Relaxed structures from a DFT study of a C dangling bond (backed by three Si) near the interface of SiO2 on the polar faces of 4H-SiC (model 2)

They can include metastable forms and reference structures, such as a clean host or a free molecule. Learned potentials proposed many of the starting structures, and made any amorphous part.

A reaction's end (C91H9O62Si119, net moment 1 μB), relaxed in HSE06:
281
Lattice="11.0972 0 0 -0.4268 11.089 0 -0.5752 0.4311 25.8088" pbc="T T T"
C 1.584 0.626 0.692
C 9.679 1.325 0.671
C 3.683 2.872 0.716
C 8.818 4.262 0.745
C 5.813 5.067 0.708
C 2.791 5.805 0.731
C 7.073 10.184 0.669
C 4.117 10.985 0.692
C 6.682 2.07 0.783
C 0.699 3.568 0.822
C -0.184 6.513 0.786
C 4.956 7.999 0.763
C 1.958 8.742 0.788
C 10.1 9.482 0.787
C 7.96 7.252 0.941
Si 3.263 1.138 1.348
Si 5.395 3.314 1.336
Si 3.677 9.234 1.324
Si 8.805 10.702 1.306
Si 6.251 0.357 1.359
Si 0.28 1.83 1.357
Si 8.393 2.544 1.357
Si 2.4 4.078 1.392
Si 10.505 4.786 1.416
Si 7.539 5.508 1.354
Si 4.51 6.29 1.355
Si 1.527 7.028 1.393
Si 9.671 7.766 1.392
Si 6.651 8.479 1.367
Si 0.707 9.996 1.353
C 6.244 0.355 3.246
C 3.263 1.115 3.24
C 0.27 1.833 3.249
C 8.388 2.565 3.248
C 5.394 3.328 3.233
C 4.527 6.276 3.248
C 3.681 9.252 3.229
C 0.697 9.992 3.247
C 8.788 10.709 3.216
C 2.404 4.065 3.272
C 10.508 4.795 3.289
C 7.523 5.518 3.257
C 1.545 7.021 3.273
C 9.666 7.759 3.283
C 6.664 8.495 3.264
Si 1.554 0.615 3.879
Si 9.66 1.337 3.868
Si 6.672 2.088 3.863
Si 3.69 2.836 3.88
Si 0.695 3.56 3.892
Si 8.801 4.289 3.887
Si 5.811 5.044 3.874
Si 2.826 5.788 3.889
Si -0.156 6.525 3.899
Si 7.95 7.256 3.869
Si 4.952 8.007 3.865
Si 1.973 8.757 3.869
Si 10.086 9.492 3.866
Si 7.095 10.218 3.871
Si 4.109 10.965 3.869
C 6.666 2.094 5.75
C 4.952 8.001 5.748
C 1.552 0.617 5.767
C 9.664 1.347 5.753
C 3.685 2.83 5.769
C 0.697 3.564 5.777
C 8.801 4.294 5.768
C 5.811 5.041 5.758
C 2.825 5.781 5.768
C -0.152 6.522 5.774
C 7.952 7.254 5.754
C 1.972 8.751 5.755
C 10.088 9.49 5.751
C 7.098 10.225 5.751
C 4.105 10.967 5.754
Si 10.939 0.12 6.396
Si 7.953 0.87 6.373
Si 4.965 1.599 6.396
Si 1.979 2.336 6.408
Si 10.086 3.069 6.403
Si 7.092 3.815 6.399
Si 4.107 4.556 6.405
Si 1.123 5.29 6.411
Si 9.239 6.019 6.384
Si 6.238 6.765 6.373
Si 3.24 7.508 6.379
Si 0.266 8.253 6.392
Si 8.382 8.988 6.367
Si 5.383 9.729 6.368
Si 2.401 10.471 6.396
C 8.383 8.988 8.246
C 5.382 9.726 8.249
C 7.956 0.885 8.253
C 4.967 1.601 8.294
C 1.978 2.337 8.303
C 10.088 3.072 8.299
C 7.092 3.82 8.297
C 4.104 4.557 8.302
C 1.125 5.289 8.308
C 9.252 6.009 8.262
C 6.239 6.762 8.257
C 3.227 7.502 8.256
C 0.265 8.25 8.286
C 2.398 10.471 8.29
C -0.588 11.208 8.292
Si 7.973 7.241 8.831
Si 4.93 7.987 8.839
Si 7.102 10.246 8.823
Si 1.543 0.613 8.923
Si 9.657 1.353 8.92
Si 6.675 2.096 8.921
Si 3.686 2.832 8.929
Si 0.696 3.567 8.934
Si 8.805 4.301 8.922
Si 5.809 5.051 8.925
Si 2.826 5.79 8.935
Si -0.154 6.524 8.923
Si 1.971 8.742 8.909
Si 10.08 9.477 8.904
Si 4.113 10.957 8.901
C 7.981 7.232 10.675
C 4.919 7.974 10.689
C 7.107 10.253 10.664
C 1.538 0.615 10.815
C 9.655 1.349 10.818
C 6.681 2.092 10.822
C 3.686 2.833 10.819
C 0.694 3.572 10.827
C 8.799 4.304 10.819
C 5.805 5.047 10.828
C 2.824 5.795 10.842
C -0.152 6.529 10.823
C 1.979 8.747 10.797
C 10.081 9.473 10.795
C 4.12 10.953 10.787
Si 6.668 8.488 11.097
Si 6.269 0.344 11.4
Si 3.259 1.096 11.419
Si 7.519 5.563 11.414
Si 9.635 7.745 11.418
Si 3.705 9.216 11.404
Si 0.698 9.968 11.431
Si 8.782 10.697 11.398
Si 0.257 1.853 11.467
Si 8.387 2.579 11.479
Si 5.395 3.312 11.47
Si 2.403 4.066 11.469
Si 10.504 4.805 11.451
Si 4.533 6.291 11.471
Si 1.553 7.045 11.477
C 6.663 8.477 12.819
C 6.298 0.312 13.306
C 3.269 1.081 13.3
C 10.491 4.819 13.339
C 7.502 5.598 13.309
C 9.601 7.745 13.347
C 3.753 9.208 13.306
C 0.7 9.965 13.325
C 8.761 10.662 13.292
C 0.242 1.864 13.388
C 8.399 2.582 13.417
C 5.402 3.288 13.392
C 2.407 4.069 13.369
C 1.55 7.085 13.396
C 4.542 6.302 13.453
Si 7.772 7.43 13.835
Si 7.042 9.971 13.817
Si 4.162 10.942 13.84
Si 1.542 0.614 13.911
Si 5.202 8.067 13.858
Si 10.069 9.457 13.869
Si 9.645 1.262 13.996
Si 6.7 2.022 13.981
Si 3.671 2.792 13.954
Si 0.675 3.61 13.992
Si 8.774 4.372 13.959
Si 5.837 5.043 13.956
Si 2.794 5.813 14.034
Si -0.184 6.549 13.953
Si 2.05 8.83 14.011
C 6.679 8.503 15.13
H 1.514 0.61 15.377
O 9.967 9.435 15.5
O 4.264 10.875 15.468
O 9.715 0.911 15.623
O 6.769 1.881 15.609
O 3.591 2.66 15.578
O 0.678 3.88 15.633
O 8.612 4.531 15.598
O 6.013 5.054 15.589
O -0.062 6.421 15.589
O 2.241 9.216 15.646
O 2.49 5.761 15.673
H 6.696 8.516 16.214
Si 0.997 5.371 16.255
Si 7.317 4.832 16.532
Si 3.19 10.252 16.502
Si 9.588 10.635 16.487
Si 3.576 2.015 17.049
O 2.935 0.506 17.144
Si 6.594 2.121 17.195
O 8.325 10.225 17.436
O 7.032 3.623 17.537
O 7.535 6.075 17.516
O -0.254 10.813 17.479
O 5.071 1.888 17.621
O 4.049 9.525 17.652
O 0.818 5.481 17.852
O 2.786 3.06 17.998
O 7.523 1.244 18.145
O 5.802 7.704 18.467
Si 7.928 11.115 18.741
O 0.748 1.819 18.875
Si 6.912 6.622 18.896
Si 4.507 8.573 18.852
Si 0.17 0.36 18.953
O 3.297 7.555 19.09
Si 1.935 2.766 19.34
O 9.734 0.457 19.46
Si 0.553 5.406 19.452
O 8.106 7.423 19.602
O 6.342 5.477 19.92
O 10.125 5.761 19.891
O -0.504 8.342 19.928
O 7.059 10.416 19.892
O 1.108 3.992 19.959
O 0.674 10.626 19.989
O 3.789 5.246 20.303
O 1.425 6.436 20.331
Si 9.509 7.205 20.328
O 4.787 9.338 20.254
O 5.295 0.797 20.381
O 2.918 2.106 20.429
Si 3.002 6.648 20.376
Si 5.705 10.568 20.757
Si 5.227 4.825 20.909
Si 0.201 9.418 20.922
Si 4.342 1.851 21.131
O 5.217 3.22 21.084
O 3.491 7.387 21.721
O 1.404 8.847 21.81
O 9.182 7.458 21.902
O 10.163 9.893 21.975
O 6.052 10.627 22.342
O 5.368 5.399 22.422
O 3.979 1.207 22.577
Si 2.696 8.415 22.661
Si 9.367 8.783 22.825
H 5.727 7.807 23.082
O 3.522 9.728 23.096
O 8.055 9.461 23.422
Si 7.012 10.668 23.642
Si 3.081 11.184 23.641
O 8.135 1.036 23.779
H 5.986 7.907 23.77
Si 5.497 4.696 23.863
O 1.469 11.07 23.882
O 7.014 4.2 23.984
O 2.425 7.63 24.043
O -0.427 1.165 24.104
O 4.572 3.368 24.059
O 2.693 4.937 24.081
O 10.239 8.307 24.102
O 1.892 2.498 24.151
O 9.361 3.392 24.227
O 8.948 6.026 24.237
O 0.438 6.021 24.259
Si 1.085 1.168 24.642
Si 9.28 1.821 24.612
Si 3.066 3.473 24.679
Si 8.383 4.594 24.712
Si 1.981 6.228 24.704
Si 10.247 6.837 24.766
O 4.135 0.53 25.072
O 5.206 5.746 25.079
O 6.26 10.405 25.054
H 6.101 2.452 25.5
H 0.119 4.023 25.537
H 4.405 8.419 25.478
H 1.35 9.158 25.504
H 9.551 9.862 25.506

A reaction's end (C91H9O62Si119, net moment 1 μB), relaxed in HSE06:
281
Lattice="11.0972 0 0 -0.4268 11.089 0 -0.5752 0.4311 25.8088" pbc="T T T"
C 1.584 0.624 0.693
C 9.678 1.322 0.672
C 3.685 2.872 0.717
C 8.816 4.263 0.746
C 5.817 5.071 0.71
C 2.79 5.805 0.734
C 7.072 10.178 0.676
C 4.118 10.984 0.693
C 6.682 2.067 0.783
C 0.7 3.566 0.821
C -0.188 6.512 0.787
C 7.955 7.256 0.785
C 4.96 7.999 0.77
C 1.958 8.741 0.788
C 10.098 9.477 0.789
Si 3.265 1.137 1.349
Si 5.398 3.316 1.335
Si 3.679 9.232 1.325
Si 8.804 10.7 1.308
Si 6.251 0.354 1.361
Si 0.281 1.828 1.357
Si 8.392 2.545 1.357
Si 2.4 4.078 1.392
Si 10.504 4.783 1.415
Si 7.543 5.527 1.355
Si 4.509 6.291 1.357
Si 1.524 7.027 1.394
Si 9.65 7.759 1.389
Si 6.661 8.466 1.378
Si 0.705 9.993 1.353
C 6.245 0.353 3.247
C 3.263 1.114 3.24
C 0.27 1.832 3.248
C 8.387 2.566 3.247
C 5.396 3.329 3.232
C 7.525 5.526 3.249
C 4.526 6.275 3.249
C 3.682 9.25 3.229
C 0.696 9.99 3.247
C 8.787 10.708 3.217
C 2.404 4.064 3.272
C 10.508 4.794 3.288
C 1.543 7.02 3.273
C 9.657 7.755 3.272
C 6.669 8.489 3.263
Si 1.554 0.614 3.879
Si 9.659 1.336 3.867
Si 6.673 2.087 3.862
Si 3.691 2.836 3.879
Si 0.695 3.56 3.892
Si 8.799 4.292 3.884
Si 5.814 5.046 3.871
Si 2.825 5.787 3.889
Si -0.161 6.525 3.895
Si 7.95 7.255 3.879
Si 4.955 8.006 3.865
Si 1.973 8.756 3.869
Si 10.083 9.488 3.863
Si 7.095 10.214 3.871
Si 4.109 10.964 3.869
C 6.666 2.093 5.749
C 4.952 8 5.748
C 10.088 9.488 5.749
C 1.551 0.616 5.766
C 9.664 1.346 5.752
C 3.685 2.83 5.768
C 0.696 3.563 5.777
C 8.8 4.294 5.765
C 5.811 5.04 5.756
C 2.825 5.78 5.768
C -0.154 6.522 5.772
C 7.952 7.253 5.759
C 1.972 8.75 5.754
C 7.098 10.224 5.751
C 4.104 10.966 5.754
Si 10.939 0.118 6.395
Si 7.953 0.869 6.372
Si 4.965 1.599 6.396
Si 1.978 2.336 6.407
Si 10.085 3.068 6.401
Si 7.092 3.814 6.398
Si 4.107 4.556 6.403
Si 1.122 5.29 6.409
Si 9.239 6.017 6.384
Si 6.237 6.764 6.374
Si 3.24 7.508 6.378
Si 0.266 8.252 6.391
Si 8.382 8.988 6.368
Si 5.383 9.729 6.368
Si 2.4 10.47 6.395
C 8.382 8.987 8.247
C 5.382 9.725 8.249
C 7.956 0.884 8.252
C 4.966 1.6 8.293
C 1.977 2.336 8.302
C 10.088 3.071 8.298
C 7.092 3.819 8.296
C 4.104 4.557 8.3
C 1.124 5.288 8.306
C 9.252 6.008 8.262
C 6.238 6.761 8.257
C 3.226 7.502 8.255
C 0.264 8.249 8.285
C 2.398 10.47 8.289
C -0.589 11.207 8.291
Si 7.973 7.24 8.831
Si 4.93 7.986 8.839
Si 7.102 10.246 8.822
Si 1.542 0.612 8.922
Si 9.656 1.352 8.919
Si 6.675 2.095 8.921
Si 3.685 2.832 8.927
Si 0.696 3.566 8.933
Si 8.804 4.3 8.922
Si 5.809 5.05 8.925
Si 2.825 5.789 8.934
Si -0.154 6.523 8.922
Si 1.97 8.742 8.908
Si 10.08 9.477 8.904
Si 4.113 10.956 8.9
C 7.981 7.231 10.675
C 4.919 7.973 10.688
C 7.107 10.252 10.664
C 1.538 0.614 10.814
C 9.655 1.348 10.817
C 6.681 2.091 10.821
C 3.686 2.832 10.818
C 0.694 3.571 10.826
C 8.799 4.303 10.818
C 5.805 5.046 10.828
C 2.824 5.795 10.841
C -0.153 6.529 10.822
C 1.979 8.746 10.796
C 10.081 9.472 10.795
C 4.119 10.953 10.786
Si 6.667 8.488 11.096
Si 6.268 0.344 11.399
Si 3.259 1.096 11.418
Si 7.518 5.562 11.414
Si 9.634 7.745 11.418
Si 3.704 9.215 11.402
Si 0.697 9.967 11.43
Si 8.782 10.697 11.398
Si 0.257 1.853 11.466
Si 8.387 2.578 11.479
Si 5.395 3.311 11.469
Si 2.402 4.065 11.467
Si 10.503 4.804 11.45
Si 4.533 6.29 11.469
Si 1.552 7.044 11.476
C 6.663 8.477 12.819
C 6.298 0.312 13.305
C 3.268 1.081 13.298
C 10.49 4.819 13.338
C 7.502 5.597 13.308
C 9.6 7.744 13.348
C 3.753 9.207 13.304
C 0.7 9.964 13.324
C 8.76 10.661 13.293
C 0.241 1.863 13.387
C 8.399 2.581 13.417
C 5.402 3.287 13.391
C 2.407 4.068 13.367
C 1.55 7.085 13.395
C 4.542 6.301 13.451
Si 7.772 7.429 13.835
Si 7.041 9.97 13.816
Si 4.162 10.941 13.838
Si 1.542 0.613 13.909
Si 5.202 8.066 13.857
Si 10.069 9.457 13.87
Si 9.645 1.261 13.996
Si 6.7 2.021 13.98
Si 3.67 2.792 13.952
Si 0.675 3.609 13.99
Si 8.773 4.371 13.959
Si 5.836 5.042 13.954
Si 2.794 5.812 14.031
Si -0.184 6.548 13.952
Si 2.049 8.83 14.009
C 6.678 8.503 15.129
H 1.514 0.61 15.376
O 9.969 9.436 15.501
O 4.262 10.876 15.466
O 9.716 0.911 15.624
O 6.768 1.88 15.608
O 3.59 2.66 15.576
O 0.679 3.878 15.631
O 8.61 4.532 15.598
O 6.011 5.052 15.588
O -0.061 6.42 15.588
O 2.24 9.216 15.644
O 2.492 5.76 15.671
H 6.695 8.515 16.213
Si 0.999 5.37 16.252
Si 7.315 4.831 16.531
Si 3.188 10.252 16.499
Si 9.589 10.635 16.489
Si 3.575 2.014 17.047
O 2.932 0.506 17.142
Si 6.593 2.12 17.194
O 8.325 10.225 17.438
O 7.031 3.622 17.536
O 7.529 6.076 17.515
O -0.255 10.812 17.485
O 5.07 1.888 17.619
O 4.047 9.525 17.648
O 0.823 5.479 17.849
O 2.785 3.059 17.997
O 7.519 1.242 18.145
O 5.802 7.711 18.471
Si 7.926 11.115 18.742
O 0.752 1.816 18.883
Si 6.912 6.626 18.895
Si 4.505 8.577 18.85
Si 0.167 0.361 18.959
O 3.297 7.556 19.088
Si 1.939 2.765 19.342
Si 0.556 5.404 19.448
O 9.73 0.462 19.462
O 8.109 7.425 19.596
O 6.343 5.484 19.923
O 10.126 5.756 19.881
O -0.504 8.34 19.933
O 7.058 10.415 19.895
O 1.112 3.993 19.959
O 0.664 10.627 20.003
O 3.791 5.252 20.309
O 1.423 6.437 20.328
Si 9.51 7.198 20.323
O 4.777 9.349 20.25
O 5.306 0.809 20.387
O 2.927 2.112 20.43
Si 3 6.652 20.375
Si 5.704 10.571 20.758
Si 5.23 4.837 20.917
Si 0.189 9.417 20.933
Si 4.349 1.86 21.137
O 5.22 3.232 21.099
O 3.484 7.396 21.719
O 1.389 8.849 21.828
O 9.183 7.437 21.898
O 10.138 9.883 21.978
O 6.044 10.621 22.346
O 5.374 5.418 22.428
O 3.984 1.212 22.58
Si 2.692 8.419 22.664
Si 9.351 8.762 22.822
O 3.522 9.731 23.094
O 8.017 9.409 23.412
H 5.766 7.884 23.455
Si 7.006 10.646 23.645
Si 3.085 11.187 23.642
O 8.148 1.004 23.781
Si 5.5 4.702 23.864
O 1.473 11.072 23.883
O 7.014 4.199 23.981
O 2.433 7.633 24.049
O -0.422 1.161 24.104
O 4.575 3.374 24.061
O 2.697 4.94 24.084
O 10.223 8.301 24.103
O 1.894 2.5 24.152
O 9.354 3.378 24.224
O 8.957 6.012 24.233
O 0.445 6.024 24.257
Si 1.088 1.169 24.644
Si 9.281 1.808 24.614
Si 3.068 3.475 24.681
Si 8.385 4.584 24.714
Si 1.986 6.231 24.707
Si 10.251 6.83 24.768
O 4.14 0.529 25.072
O 5.216 5.757 25.079
O 6.261 10.388 25.061
H 6.101 2.449 25.5
H 0.121 4.02 25.536
H 7.36 7.712 25.498
H 4.42 8.418 25.485
H 1.35 9.157 25.504
H 9.55 9.859 25.508

A reaction's end (C91H7O62Si119, net moment 1 μB), relaxed in HSE06:
279
Lattice="11.0972 0 0 -0.4268 11.089 0 -0.5752 0.4311 25.8088" pbc="T T T"
C 1.587 0.625 0.69
C 9.68 1.319 0.668
C 3.685 2.872 0.713
C 8.819 4.258 0.743
C 5.816 5.071 0.704
C 2.792 5.804 0.732
C 7.072 10.18 0.669
C 4.119 10.985 0.691
C 6.683 2.068 0.779
C 0.7 3.565 0.818
C -0.183 6.51 0.786
C 4.957 7.997 0.761
C 1.959 8.74 0.786
C 10.102 9.479 0.785
C 7.962 7.25 0.94
Si 3.266 1.138 1.347
Si 5.398 3.316 1.33
Si 3.679 9.232 1.321
Si 8.805 10.698 1.304
Si 6.252 0.355 1.358
Si 0.282 1.827 1.354
Si 8.394 2.541 1.354
Si 2.401 4.077 1.39
Si 10.506 4.783 1.414
Si 7.542 5.506 1.352
Si 4.511 6.29 1.354
Si 1.528 7.026 1.392
Si 9.672 7.764 1.391
Si 6.652 8.475 1.367
Si 0.709 9.995 1.351
C 6.246 0.353 3.245
C 3.265 1.114 3.239
C 0.271 1.831 3.246
C 8.39 2.563 3.245
C 5.396 3.328 3.228
C 4.528 6.274 3.247
C 3.682 9.25 3.226
C 0.699 9.991 3.245
C 8.789 10.707 3.214
C 2.405 4.063 3.269
C 10.51 4.793 3.287
C 7.524 5.516 3.255
C 1.547 7.019 3.272
C 9.668 7.757 3.281
C 6.665 8.492 3.263
Si 1.556 0.614 3.877
Si 9.661 1.335 3.865
Si 6.674 2.087 3.86
Si 3.692 2.835 3.877
Si 0.697 3.558 3.89
Si 8.802 4.287 3.885
Si 5.812 5.043 3.871
Si 2.827 5.786 3.888
Si -0.155 6.523 3.897
Si 7.952 7.254 3.868
Si 4.953 8.006 3.863
Si 1.975 8.756 3.867
Si 10.088 9.491 3.865
Si 7.096 10.216 3.869
Si 4.11 10.964 3.866
C 6.667 2.093 5.747
C 4.953 8 5.747
C 10.09 9.488 5.75
C 7.1 10.224 5.749
C 1.553 0.615 5.765
C 9.666 1.345 5.751
C 3.687 2.829 5.766
C 0.698 3.562 5.775
C 8.803 4.293 5.766
C 5.812 5.039 5.756
C 2.826 5.779 5.766
C -0.151 6.521 5.773
C 7.953 7.253 5.753
C 1.973 8.75 5.753
C 4.106 10.966 5.752
Si 10.941 0.118 6.394
Si 7.955 0.869 6.371
Si 4.967 1.598 6.394
Si 1.98 2.335 6.406
Si 10.087 3.067 6.401
Si 7.093 3.813 6.397
Si 4.108 4.555 6.403
Si 1.124 5.288 6.409
Si 9.24 6.017 6.382
Si 6.239 6.764 6.372
Si 3.241 7.507 6.377
Si 0.268 8.251 6.39
Si 8.384 8.986 6.365
Si 5.385 9.728 6.367
Si 2.402 10.47 6.394
C 8.384 8.987 8.245
C 5.383 9.725 8.248
C 7.957 0.884 8.251
C 4.968 1.6 8.292
C 1.979 2.336 8.301
C 10.089 3.071 8.297
C 7.093 3.819 8.295
C 4.106 4.556 8.3
C 1.126 5.288 8.306
C 9.254 6.008 8.261
C 6.24 6.761 8.255
C 3.228 7.501 8.254
C 0.266 8.248 8.284
C 2.399 10.47 8.288
C -0.587 11.207 8.29
Si 7.974 7.24 8.83
Si 4.932 7.985 8.837
Si 7.104 10.245 8.821
Si 1.544 0.612 8.921
Si 9.658 1.352 8.918
Si 6.677 2.095 8.92
Si 3.687 2.831 8.926
Si 0.698 3.565 8.933
Si 8.806 4.3 8.921
Si 5.81 5.05 8.923
Si 2.827 5.789 8.933
Si -0.153 6.523 8.921
Si 1.972 8.741 8.907
Si 10.081 9.476 8.902
Si 4.114 10.956 8.899
C 7.983 7.231 10.673
C 4.921 7.973 10.687
C 7.108 10.252 10.663
C 1.539 0.614 10.813
C 9.656 1.348 10.816
C 6.682 2.091 10.82
C 3.687 2.832 10.816
C 0.695 3.571 10.825
C 8.8 4.303 10.817
C 5.806 5.046 10.826
C 2.825 5.795 10.84
C -0.151 6.529 10.821
C 1.98 8.746 10.795
C 10.082 9.472 10.794
C 4.121 10.953 10.785
Si 6.669 8.487 11.095
Si 6.27 0.344 11.398
Si 3.26 1.096 11.416
Si 10.505 4.804 11.45
Si 7.52 5.562 11.413
Si 9.636 7.745 11.417
Si 3.706 9.215 11.401
Si 0.698 9.967 11.429
Si 8.783 10.696 11.398
Si 0.258 1.852 11.466
Si 8.389 2.578 11.479
Si 5.396 3.311 11.468
Si 2.404 4.065 11.466
Si 4.534 6.29 11.468
Si 1.554 7.044 11.475
C 6.664 8.477 12.818
C 6.299 0.312 13.304
C 3.27 1.081 13.296
C 10.492 4.819 13.338
C 7.503 5.597 13.307
C 9.602 7.745 13.348
C 3.755 9.207 13.303
C 0.701 9.964 13.322
C 8.762 10.661 13.293
C 0.243 1.863 13.386
C 8.401 2.581 13.417
C 5.403 3.287 13.389
C 2.408 4.068 13.365
C 4.543 6.301 13.449
C 1.551 7.085 13.394
Si 7.773 7.429 13.834
Si 7.043 9.97 13.816
Si 4.163 10.942 13.836
Si 1.543 0.613 13.908
Si 5.203 8.067 13.856
Si 10.07 9.457 13.871
Si 9.646 1.261 13.997
Si 6.701 2.021 13.979
Si 3.671 2.792 13.95
Si 0.677 3.61 13.989
Si 8.774 4.372 13.959
Si 5.837 5.041 13.953
Si 2.796 5.812 14.03
Si -0.183 6.548 13.952
Si 2.05 8.83 14.007
C 6.679 8.503 15.128
H 1.516 0.61 15.374
O 9.973 9.438 15.502
O 4.262 10.877 15.464
O 9.719 0.911 15.625
O 6.768 1.881 15.607
O 3.589 2.66 15.574
O 0.681 3.879 15.631
O 8.611 4.534 15.597
O 6.011 5.05 15.586
O -0.058 6.42 15.587
O 2.24 9.217 15.642
O 2.494 5.76 15.669
H 6.696 8.515 16.212
Si 1.002 5.37 16.252
Si 7.315 4.832 16.531
Si 3.188 10.253 16.497
Si 9.592 10.636 16.491
Si 3.574 2.015 17.045
O 2.933 0.506 17.14
Si 6.593 2.12 17.193
O 8.327 10.225 17.437
O 7.034 3.622 17.535
O 7.526 6.078 17.512
O -0.254 10.813 17.49
O 5.069 1.891 17.618
O 4.048 9.524 17.642
O 0.828 5.479 17.849
O 2.783 3.06 17.995
O 7.515 1.239 18.143
O 5.803 7.715 18.474
Si 7.925 11.115 18.741
Si 4.503 8.58 18.849
O 0.754 1.816 18.887
Si 6.913 6.629 18.894
Si 0.165 0.362 18.965
O 3.296 7.56 19.087
Si 1.942 2.766 19.343
Si 0.56 5.404 19.447
O 9.726 0.467 19.462
O 8.114 7.426 19.591
O 6.346 5.486 19.922
O 10.128 5.753 19.876
O -0.502 8.337 19.938
O 7.057 10.412 19.893
O 1.117 3.994 19.959
O 0.655 10.629 20.014
O 4.77 9.359 20.246
O 3.794 5.258 20.31
O 1.424 6.439 20.329
Si 9.512 7.194 20.322
O 5.316 0.82 20.388
O 2.934 2.115 20.428
Si 3.001 6.657 20.376
Si 5.703 10.574 20.756
Si 5.233 4.846 20.92
Si 0.181 9.417 20.942
Si 4.355 1.867 21.138
O 5.222 3.241 21.108
O 3.484 7.403 21.719
O 1.385 8.856 21.837
O 9.181 7.423 21.898
O 10.121 9.875 21.981
O 6.039 10.616 22.344
O 5.378 5.436 22.428
O 3.987 1.212 22.579
Si 2.691 8.422 22.666
Si 9.335 8.749 22.823
O 3.527 9.729 23.101
O 7.994 9.384 23.409
Si 7.003 10.634 23.642
Si 3.089 11.188 23.641
O 8.156 0.987 23.777
Si 5.499 4.715 23.861
O 1.476 11.072 23.881
O 7.01 4.202 23.982
O 2.433 7.634 24.049
O -0.419 1.162 24.101
O 1.897 2.5 24.148
O 4.576 3.384 24.057
O 2.693 4.941 24.08
O 10.217 8.301 24.102
O 9.347 3.373 24.218
O 8.954 6.011 24.235
O 0.442 6.027 24.257
Si 1.091 1.169 24.641
Si 9.281 1.803 24.608
Si 3.069 3.478 24.676
Si 8.383 4.583 24.71
Si 1.984 6.232 24.705
Si 10.246 6.831 24.767
O 4.14 0.536 25.072
O 5.212 5.768 25.076
O 6.251 10.393 25.056
H 6.102 2.45 25.496
H 0.12 4.02 25.533
H 4.413 8.414 25.476
H 1.35 9.156 25.502
H 9.555 9.858 25.504
